Relaxed structures: Fm-3m LiF(100) on P63mc ZnS(10-10) [4H polytype]

6 cells of LiF(100) on 1 of ZnS(10-10), with [001] along [1-210]; the film is strained by +4.4% and −4.3% in the plane and +0.4% along its normal. The learned potential PET-MAD placed the film on the substrate, for up to three pairs of terminations. DFT then relaxed up to 6 Å on each side of the interface, with the rest of the substrate held and the rest of the film rigid, and the same atoms of each slab alone.

The interface (54 F, 54 Li, 24 S and 24 Zn atoms), relaxed in r2SCAN+rVV10:
156
Lattice="3.7959 0 0 0 12.425 0 0 0 50.4" pbc="T T F"
S 3.791 0.62 6.653
Zn 3.795 2.664 7.333
Zn 1.893 12.233 7.713
S 1.896 9.954 7.784
S 1.896 3.836 7.878
Zn 1.893 6.008 8.458
Zn 3.795 9.543 8.927
S 3.792 7.029 9.035
S 1.897 0.694 10.03
Zn 1.897 2.979 10.163
S 3.795 3.869 11.173
Zn 0 6.196 11.245
S 3.795 10.081 11.206
Zn 3.795 12.41 11.182
S 1.898 6.989 12.287
Zn 1.898 9.319 12.287
S 0 0.776 13.382
Zn 0 3.107 13.382
S 1.898 3.886 14.478
Zn 1.898 6.209 14.478
S 1.898 10.098 14.478
Zn 1.898 12.422 14.478
S 0 6.989 15.574
Zn 0 9.319 15.574
S 1.898 0.776 16.67
Zn 1.898 3.107 16.67
S 0 3.886 17.765
Zn 0 6.209 17.765
S 0 10.098 17.765
Zn 0 12.422 17.765
S 1.898 6.989 18.861
Zn 1.898 9.319 18.861
S 0 0.776 19.957
Zn 0 3.107 19.957
Zn 1.899 6.178 21.034
Zn 1.898 12.416 21.015
S 1.898 3.858 21.052
S 1.899 10.091 21.084
S 0.001 6.938 22.101
Zn 0.002 9.224 22.138
S 1.9 0.829 23.237
Zn 1.899 3.299 23.335
Zn 0.002 12.238 23.849
Zn 0.002 6.061 24.304
S 0.005 10.073 24.398
S 0.002 3.772 24.483
S 1.901 6.873 25.288
Zn 1.904 9.075 25.254
F 1.909 9.54 27.283
F 1.912 1.107 27.733
Li 1.911 7.063 27.737
F 0.013 11.505 27.715
Li 0.014 1.158 27.813
F 0.014 3.127 27.849
Li 1.912 3.149 27.77
Li 0.014 5.105 27.768
Li 0.012 9.378 27.773
Li 1.911 11.567 27.754
F 1.912 5.138 27.885
F 0.012 7.38 27.85
Li 0.013 7.284 29.742
F 0.013 9.424 29.697
F 1.911 11.419 29.732
Li 0.013 11.464 29.722
F 0.014 1.066 29.783
Li 1.911 1.114 29.768
F 1.912 3.126 29.826
Li 0.014 3.161 29.787
F 0.014 5.232 29.817
Li 1.912 5.184 29.797
F 1.911 7.359 29.784
Li 1.911 9.369 29.861
Li 0.014 1.086 31.772
F 1.912 1.072 31.776
Li 1.912 3.149 31.787
F 0.014 3.154 31.791
Li 0.014 5.231 31.779
F 1.912 5.244 31.787
F 0.014 7.334 31.773
Li 1.911 7.286 31.764
Li 0.012 9.38 31.789
F 1.912 9.392 31.769
F 0.014 11.437 31.762
Li 1.911 11.463 31.764
F 0.014 1.095 33.771
Li 1.912 1.095 33.771
Li 0.014 3.166 33.771
F 1.912 3.166 33.771
F 0.014 5.237 33.771
Li 1.912 5.237 33.771
Li 0.014 7.308 33.771
F 1.912 7.308 33.771
F 0.014 9.379 33.771
Li 1.912 9.379 33.771
Li 0.014 11.45 33.771
F 1.912 11.45 33.771
Li 0.014 1.095 35.763
F 1.912 1.095 35.763
F 0.014 3.166 35.763
Li 1.912 3.166 35.763
Li 0.014 5.237 35.763
F 1.912 5.237 35.763
F 0.014 7.308 35.763
Li 1.912 7.308 35.763
Li 0.014 9.379 35.763
F 1.912 9.379 35.763
F 0.014 11.45 35.763
Li 1.912 11.45 35.763
F 0.014 1.095 37.755
Li 1.912 1.095 37.755
Li 0.014 3.166 37.755
F 1.912 3.166 37.755
F 0.014 5.237 37.755
Li 1.912 5.237 37.755
Li 0.014 7.308 37.755
F 1.912 7.308 37.755
F 0.014 9.379 37.755
Li 1.912 9.379 37.755
Li 0.014 11.45 37.755
F 1.912 11.45 37.755
Li 0.014 1.095 39.747
F 1.912 1.095 39.747
F 0.014 3.166 39.747
Li 1.912 3.166 39.747
Li 0.014 5.237 39.747
F 1.912 5.237 39.747
F 0.014 7.308 39.747
Li 1.912 7.308 39.747
Li 0.014 9.379 39.747
F 1.912 9.379 39.747
F 0.014 11.45 39.747
Li 1.912 11.45 39.747
F 0.016 1.093 41.743
F 1.914 3.164 41.743
F 0.016 5.235 41.743
F 1.914 7.306 41.743
F 0.016 9.377 41.743
F 1.914 11.447 41.743
Li 1.914 1.099 41.751
Li 0.016 3.17 41.751
Li 1.914 5.241 41.751
Li 0.016 7.312 41.751
Li 1.914 9.383 41.751
Li 0.016 11.454 41.751
Li 0.017 1.094 43.691
Li 1.915 3.165 43.691
Li 0.017 5.236 43.691
Li 1.915 7.307 43.691
Li 0.017 9.378 43.691
Li 1.915 11.449 43.691
F 1.915 1.095 43.774
F 0.017 3.166 43.774
F 1.915 5.237 43.774
F 0.017 7.307 43.774
F 1.915 9.378 43.774
F 0.017 11.449 43.774

The strained slab of Fm-3m LiF(100) alone (54 F and 54 Li atoms), relaxed in r2SCAN+rVV10:
108
Lattice="3.7959 0 0 0 12.425 0 0 0 30.24" pbc="T T F"
F 1.914 1.105 7.125
F 0.017 3.176 7.125
F 1.914 5.244 7.124
F 0.016 7.317 7.124
F 1.914 9.388 7.124
F 0.016 11.459 7.124
Li 0.017 1.109 7.185
Li 1.914 3.183 7.186
Li 0.016 5.246 7.185
Li 1.914 7.32 7.185
Li 0.016 9.39 7.185
Li 1.915 11.463 7.184
F 0.016 1.107 9.143
Li 1.914 1.104 9.128
Li 0.016 3.173 9.132
F 1.914 3.178 9.143
F 0.016 5.248 9.143
Li 1.914 5.245 9.134
Li 0.016 7.314 9.13
F 1.914 7.319 9.143
F 0.016 9.391 9.142
Li 1.914 9.389 9.131
Li 0.016 11.456 9.129
F 1.914 11.461 9.142
Li 0.015 1.102 11.135
F 1.914 1.108 11.136
F 0.016 3.178 11.136
Li 1.913 3.172 11.136
Li 0.016 5.246 11.137
F 1.914 5.25 11.136
F 0.016 7.32 11.136
Li 1.914 7.317 11.136
Li 0.016 9.386 11.136
F 1.914 9.391 11.136
F 0.016 11.462 11.136
Li 1.913 11.459 11.136
F 0.016 1.107 13.131
Li 1.914 1.107 13.131
Li 0.016 3.178 13.131
F 1.914 3.178 13.131
F 0.016 5.249 13.131
Li 1.914 5.249 13.131
Li 0.016 7.32 13.131
F 1.914 7.32 13.131
F 0.016 9.391 13.131
Li 1.914 9.391 13.131
Li 0.016 11.462 13.131
F 1.914 11.462 13.131
Li 0.016 1.107 15.123
F 1.914 1.107 15.123
F 0.016 3.178 15.123
Li 1.914 3.178 15.123
Li 0.016 5.249 15.123
F 1.914 5.249 15.123
F 0.016 7.32 15.123
Li 1.914 7.32 15.123
Li 0.016 9.391 15.123
F 1.914 9.391 15.123
F 0.016 11.462 15.123
Li 1.914 11.462 15.123
F 0.016 1.107 17.115
Li 1.914 1.107 17.115
Li 0.016 3.178 17.115
F 1.914 3.178 17.115
F 0.016 5.249 17.115
Li 1.914 5.249 17.115
Li 0.016 7.32 17.115
F 1.914 7.32 17.115
F 0.016 9.391 17.115
Li 1.914 9.391 17.115
Li 0.016 11.462 17.115
F 1.914 11.462 17.115
Li 0.016 1.107 19.107
F 1.914 1.107 19.107
F 0.016 3.178 19.107
Li 1.914 3.178 19.107
Li 0.016 5.249 19.107
F 1.914 5.249 19.107
F 0.016 7.32 19.107
Li 1.914 7.32 19.107
Li 0.016 9.391 19.107
F 1.914 9.391 19.107
F 0.016 11.462 19.107
Li 1.914 11.462 19.107
F 0.017 1.105 21.102
Li 1.916 1.111 21.111
Li 0.018 3.182 21.111
F 1.915 3.176 21.102
F 0.017 5.247 21.102
Li 1.916 5.253 21.111
Li 0.018 7.324 21.111
F 1.915 7.318 21.102
F 0.017 9.389 21.102
Li 1.916 9.395 21.111
Li 0.018 11.466 21.111
F 1.915 11.459 21.102
Li 0.018 1.106 23.051
F 1.917 1.107 23.134
F 0.019 3.178 23.134
Li 1.916 3.177 23.051
Li 0.018 5.248 23.051
F 1.917 5.248 23.134
F 0.019 7.319 23.134
Li 1.916 7.319 23.051
Li 0.018 9.39 23.051
F 1.917 9.39 23.134
F 0.019 11.461 23.134
Li 1.916 11.461 23.051
